Relaxed surfaces of CdOHCl (P-3m1)

Miller indices refer to the conventional cell with roughly a = 3.6 Å, c = 10.4 Å. A slab's termination, or an adsorbate's site, needn't be the most stable one. Unless it was free, the lattice is the bulk crystal's, which may come from another functional.

A (0001) slab (2 Cd, 2 Cl, 2 H and 2 O atoms), relaxed in r2SCAN+rVV10:
8
Lattice="3.6438 0 0 -1.8219 3.1556 0 0 0 21.8571" pbc="T T F"
Cl 0 2.104 7.174
Cd 0 0 8.702
O 1.822 1.052 9.749
H 1.822 1.052 10.716
H 0 2.104 11.141
O 0 2.104 12.108
Cd 0 0 13.155
Cl 1.822 1.052 14.683

A (0001) slab (4 Cd, 4 Cl, 4 H and 4 O atoms), relaxed in r2SCAN+rVV10 with the first 10 atoms held:
16
Lattice="3.6438 0 0 -1.8219 3.1556 0 0 0 32.2894" pbc="T T F"
H 1.822 1.052 10.707
H 0 2.104 11.151
O 0 2.104 12.112
Cd 0 0 13.156
Cl 1.822 1.052 14.667
Cl 0 2.104 17.622
Cd 0 0 19.134
O 1.822 1.052 20.178
H 1.822 1.052 21.139
H 0 2.104 21.583
Cl 0 2.104 7.166
Cd 0 0 8.694
O 1.822 1.052 9.74
O 0 2.104 22.549
Cd 0 0 23.595
Cl 1.822 1.052 25.123
